Relaxed structures: P-6m2 WN(10-10) on F-43m AlSb(100)

9 cells of WN(10-10) on 4 of AlSb(100), with [0001] along [01-1]; the film is strained by +2.2% and +0.6% in the plane and −0.9% along its normal. The learned potential PET-MAD placed the film on the substrate, for up to three pairs of terminations. DFT then relaxed up to 6 Å on each side of the interface, with the rest of the substrate held and the rest of the film rigid, and the same atoms of each slab alone.

The interface (32 Al, 45 N, 32 Sb and 45 W atoms), relaxed in r2SCAN+rVV10:
154
Lattice="0 8.7189 0 -8.7189 0 0 0 0 48" pbc="T T F"
Sb -6.259 0.012 6.569
Sb -2.444 0.012 6.564
Sb -6.804 4.372 6.564
Sb -1.899 4.371 6.569
Al -8.712 0.039 7.302
Al -4.352 4.399 7.302
Al -6.523 2.194 8.149
Al -2.163 6.553 8.149
Al -2.176 2.189 8.15
Al -6.535 6.549 8.15
Sb -8.709 2.143 9.741
Sb -4.35 2.217 9.747
Sb -4.349 6.503 9.741
Sb -8.709 6.577 9.747
Al -4.359 0 11.28
Al 0 0 11.28
Al -4.359 4.359 11.28
Al 0 4.359 11.28
Sb -6.539 0 12.821
Sb -2.18 0 12.821
Sb -6.539 4.359 12.821
Sb -2.18 4.359 12.821
Al -6.539 2.18 14.362
Al -2.18 2.18 14.362
Al -6.539 6.539 14.362
Al -2.18 6.539 14.362
Sb -4.359 2.18 15.903
Sb 0 2.18 15.903
Sb -4.359 6.539 15.903
Sb 0 6.539 15.903
Al -4.359 0 17.445
Al 0 0 17.445
Al -4.359 4.359 17.445
Al 0 4.359 17.445
Sb -6.539 0 18.986
Sb -2.18 0 18.986
Sb -6.539 4.359 18.986
Sb -2.18 4.359 18.986
Al -6.539 2.18 20.527
Al -2.18 2.18 20.527
Al -6.539 6.539 20.527
Al -2.18 6.539 20.527
Sb -4.359 2.18 22.069
Sb 0 2.18 22.069
Sb -4.359 6.539 22.069
Sb 0 6.539 22.069
Al -4.359 0 23.61
Al 0 0 23.61
Al -4.359 4.359 23.61
Al 0 4.359 23.61
Sb -6.555 4.378 25.139
Sb -2.164 4.377 25.136
Sb -6.538 8.705 25.145
Sb -2.182 8.705 25.142
Al -6.542 2.186 26.665
Al -2.179 2.185 26.66
Al -6.582 6.537 26.734
Al -2.141 6.538 26.727
Sb -4.357 2.669 28.139
Sb -0.004 1.74 28.169
Sb -4.357 6.482 28.247
Sb -0.006 6.555 28.377
Al -4.362 0.301 29.232
Al -0.015 3.981 29.533
N -4.385 0.629 31.111
N -7.4 3.721 31.099
N -1.366 3.718 31.095
N -7.266 0.721 31.219
N -1.503 0.723 31.216
N -4.386 3.717 31.245
N -7.272 6.58 31.255
N -4.386 6.552 31.273
N -1.498 6.58 31.255
W -0.026 2.148 31.85
W -5.849 2.223 31.921
W -2.922 2.224 31.914
W -5.834 5.132 31.904
W -2.938 5.128 31.904
W -5.86 7.966 31.925
W -2.907 7.968 31.926
W -0.025 8.059 31.87
W -0.027 5.17 31.996
N -5.806 0.672 33.538
N -2.962 0.686 33.536
N -0.026 3.549 33.533
N -5.87 3.77 33.544
N -2.903 3.753 33.541
N -0.025 0.751 33.56
N -2.91 6.549 33.597
N -5.859 6.551 33.597
N -0.025 6.719 33.586
W -4.39 2.179 34.191
W -7.205 2.22 34.283
W -1.556 2.213 34.29
W -7.365 5.128 34.305
W -1.409 5.12 34.3
W -4.382 7.993 34.336
W -4.381 5.118 34.374
W -7.281 8.048 34.355
W -1.492 8.044 34.352
N -7.292 0.777 35.976
N -4.386 0.777 35.976
N -1.479 0.777 35.976
N -7.292 3.683 35.976
N -4.386 3.683 35.976
N -1.479 3.683 35.976
N -7.292 6.59 35.976
N -4.386 6.59 35.976
N -1.479 6.59 35.976
W -5.839 2.23 36.783
W -2.932 2.23 36.783
W -0.026 2.23 36.783
W -5.839 5.136 36.783
W -2.932 5.136 36.783
W -0.026 5.136 36.783
W -5.839 8.043 36.783
W -2.932 8.043 36.783
W -0.026 8.043 36.783
N -5.837 0.778 38.406
N -2.93 0.778 38.406
N -0.024 0.778 38.406
N -5.837 3.685 38.406
N -2.93 3.685 38.406
N -0.024 3.685 38.406
N -5.837 6.591 38.406
N -2.93 6.591 38.406
N -0.024 6.591 38.406
W -7.29 2.232 39.242
W -4.384 2.232 39.242
W -1.478 2.232 39.242
W -7.29 5.138 39.242
W -4.384 5.138 39.242
W -1.478 5.138 39.242
W -7.29 8.044 39.242
W -4.384 8.044 39.242
W -1.478 8.044 39.242
N -7.288 0.776 40.886
N -4.382 0.776 40.886
N -1.475 0.776 40.886
N -7.288 3.683 40.886
N -4.382 3.683 40.886
N -1.475 3.683 40.886
N -7.288 6.589 40.886
N -4.382 6.589 40.886
N -1.475 6.589 40.886
W -5.836 2.229 41.571
W -2.93 2.229 41.571
W -0.023 2.229 41.571
W -5.836 5.135 41.571
W -2.93 5.135 41.571
W -0.023 5.135 41.571
W -5.836 8.042 41.571
W -2.93 8.042 41.571
W -0.023 8.042 41.571

The strained slab of P-6m2 WN(10-10) alone (45 N and 45 W atoms), relaxed in r2SCAN+rVV10:
90
Lattice="0 8.7189 0 -8.7189 0 0 0 0 24" pbc="T T F"
N -7.3 0.794 6.807
N -4.394 0.794 6.807
N -1.487 0.794 6.807
N -7.3 3.701 6.807
N -4.394 3.701 6.807
N -1.487 3.701 6.807
N -7.3 6.607 6.807
N -4.394 6.607 6.807
N -1.487 6.607 6.807
W -5.847 2.248 7.492
W -2.941 2.248 7.492
W -0.035 2.248 7.492
W -5.847 5.154 7.492
W -2.941 5.154 7.492
W -0.035 5.154 7.492
W -5.847 8.06 7.492
W -2.941 8.06 7.492
W -0.034 8.06 7.492
N -5.847 0.795 9.153
N -2.941 0.794 9.153
N -0.034 0.795 9.153
N -5.847 3.701 9.153
N -2.941 3.701 9.153
N -0.034 3.702 9.153
N -5.847 6.608 9.153
N -2.941 6.607 9.153
N -0.034 6.608 9.153
W -7.3 2.248 9.902
W -4.394 2.248 9.902
W -1.487 2.248 9.902
W -7.3 5.155 9.902
W -4.394 5.154 9.902
W -1.487 5.154 9.902
W -7.3 8.061 9.902
W -4.394 8.06 9.902
W -1.487 8.061 9.902
N -7.301 0.795 11.567
N -4.394 0.795 11.567
N -1.488 0.795 11.567
N -7.301 3.701 11.567
N -4.394 3.701 11.567
N -1.488 3.701 11.567
N -7.301 6.608 11.567
N -4.394 6.608 11.567
N -1.488 6.608 11.567
W -5.848 2.248 12.374
W -2.941 2.248 12.374
W -0.035 2.248 12.374
W -5.848 5.154 12.374
W -2.941 5.154 12.374
W -0.035 5.154 12.374
W -5.848 8.061 12.374
W -2.941 8.061 12.374
W -0.035 8.061 12.374
N -5.846 0.796 13.997
N -2.939 0.796 13.997
N -0.033 0.796 13.997
N -5.846 3.703 13.997
N -2.939 3.703 13.997
N -0.033 3.703 13.997
N -5.846 6.609 13.997
N -2.939 6.609 13.997
N -0.033 6.609 13.997
W -7.299 2.25 14.833
W -4.393 2.25 14.833
W -1.487 2.25 14.833
W -7.299 5.156 14.833
W -4.393 5.156 14.833
W -1.487 5.156 14.833
W -7.299 8.062 14.833
W -4.393 8.062 14.833
W -1.487 8.062 14.833
N -7.297 0.795 16.477
N -4.391 0.795 16.477
N -1.484 0.795 16.477
N -7.297 3.701 16.477
N -4.391 3.701 16.477
N -1.484 3.701 16.477
N -7.297 6.607 16.477
N -4.391 6.607 16.477
N -1.484 6.607 16.477
W -5.845 2.247 17.161
W -2.939 2.247 17.161
W -0.032 2.247 17.161
W -5.845 5.153 17.161
W -2.939 5.153 17.161
W -0.032 5.153 17.161
W -5.845 8.06 17.161
W -2.939 8.06 17.161
W -0.032 8.06 17.161

The interface (32 Al, 45 N, 32 Sb and 45 W atoms), relaxed in r2SCAN+rVV10:
154
Lattice="0 8.7189 0 -8.7189 0 0 0 0 50.4" pbc="T T F"
Sb -2.275 0.003 6.814
Sb -6.635 4.363 6.814
Al -2.163 1.557 8.823
Al -6.527 2.814 8.829
Al -6.522 5.917 8.823
Al -2.167 7.173 8.829
Sb -8.706 2.181 10.224
Sb -4.342 2.196 10.217
Sb -4.346 6.54 10.224
Sb -8.702 6.556 10.217
Al -8.699 0.006 11.78
Al -4.381 0.01 11.769
Al -4.339 4.366 11.78
Al -0.022 4.369 11.769
Sb -6.539 0 13.309
Sb -2.18 0 13.309
Sb -6.539 4.359 13.309
Sb -2.18 4.359 13.309
Al -6.539 2.18 14.85
Al -2.18 2.18 14.85
Al -6.539 6.539 14.85
Al -2.18 6.539 14.85
Sb -4.359 2.18 16.391
Sb 0 2.18 16.391
Sb -4.359 6.539 16.391
Sb 0 6.539 16.391
Al -4.359 0 17.933
Al 0 0 17.933
Al -4.359 4.359 17.933
Al 0 4.359 17.933
Sb -6.539 0 19.474
Sb -2.18 0 19.474
Sb -6.539 4.359 19.474
Sb -2.18 4.359 19.474
Al -6.539 2.18 21.015
Al -2.18 2.18 21.015
Al -6.539 6.539 21.015
Al -2.18 6.539 21.015
Sb -4.359 2.18 22.556
Sb 0 2.18 22.556
Sb -4.359 6.539 22.556
Sb 0 6.539 22.556
Al -4.359 0 24.098
Al 0 0 24.098
Al -4.359 4.359 24.098
Al 0 4.359 24.098
Sb -6.539 0 25.639
Sb -2.18 0 25.639
Sb -6.539 4.359 25.639
Sb -2.18 4.359 25.639
Al -6.73 2.174 27.145
Al -2.105 2.136 27.197
Al -6.589 6.551 27.231
Al -2.05 6.606 27.279
Sb -4.469 2.047 28.516
Sb -4.335 6.598 28.717
Sb -0.024 1.821 28.856
Sb -8.609 6.831 28.985
Al -0.744 4.36 29.102
Al -3.365 4.241 29.428
Sb -4.758 0.039 30.508
Sb -1.799 3.288 31.41
Al -2.278 0.557 31.579
Al -8.553 8.14 31.754
N -8.399 6.882 33.307
N -8.371 0.908 33.363
N -2.619 0.89 33.434
N -2.555 3.879 33.434
N -5.495 6.749 33.441
N -5.474 0.964 33.452
N -8.354 3.865 33.507
N -5.457 3.866 33.464
N -2.588 6.741 33.459
W -6.907 2.411 34.144
W -4.043 5.347 34.148
W -6.899 8.248 34.117
W -4.104 2.41 34.208
W -1.056 2.409 34.151
W -6.899 5.3 34.176
W -1.109 5.321 34.202
W -4.05 8.151 34.165
W -1.143 8.22 34.158
N -4.015 0.804 35.811
N -6.915 0.95 35.801
N -1.125 0.944 35.785
N -6.911 3.75 35.84
N -1.119 3.769 35.809
N -4.011 3.992 35.811
N -4.028 6.748 35.832
N -6.972 6.856 35.775
N -1.093 6.863 35.814
W -5.373 2.391 36.511
W -2.619 2.377 36.502
W -8.384 5.36 36.487
W -8.383 2.408 36.614
W -5.565 5.297 36.563
W -2.472 5.288 36.578
W -5.492 8.193 36.588
W -2.57 8.187 36.611
W -8.385 8.264 36.572
N -8.38 0.945 38.227
N -5.474 0.945 38.227
N -2.568 0.945 38.227
N -8.38 3.851 38.227
N -5.474 3.851 38.227
N -2.568 3.851 38.227
N -8.38 6.757 38.227
N -5.474 6.757 38.227
N -2.568 6.757 38.227
W -6.927 2.397 39.035
W -4.021 2.397 39.035
W -1.114 2.397 39.035
W -6.927 5.304 39.035
W -4.021 5.304 39.035
W -1.114 5.304 39.035
W -6.927 8.21 39.035
W -4.021 8.21 39.035
W -1.114 8.21 39.035
N -6.925 0.946 40.657
N -4.019 0.946 40.657
N -1.112 0.946 40.657
N -6.925 3.852 40.657
N -4.019 3.852 40.657
N -1.112 3.852 40.657
N -6.925 6.758 40.657
N -4.019 6.758 40.657
N -1.112 6.758 40.657
W -8.379 2.399 41.494
W -5.472 2.399 41.494
W -2.566 2.399 41.494
W -8.379 5.305 41.494
W -5.472 5.305 41.494
W -2.566 5.305 41.494
W -8.379 8.212 41.494
W -5.472 8.212 41.494
W -2.566 8.212 41.494
N -8.376 0.944 43.137
N -5.47 0.944 43.137
N -2.564 0.944 43.137
N -8.376 3.85 43.137
N -5.47 3.85 43.137
N -2.564 3.85 43.137
N -8.376 6.757 43.137
N -5.47 6.757 43.137
N -2.564 6.757 43.137
W -6.924 2.397 43.822
W -4.018 2.397 43.822
W -1.112 2.397 43.822
W -6.924 5.303 43.822
W -4.018 5.303 43.822
W -1.112 5.303 43.822
W -6.924 8.209 43.822
W -4.018 8.209 43.822
W -1.112 8.209 43.822
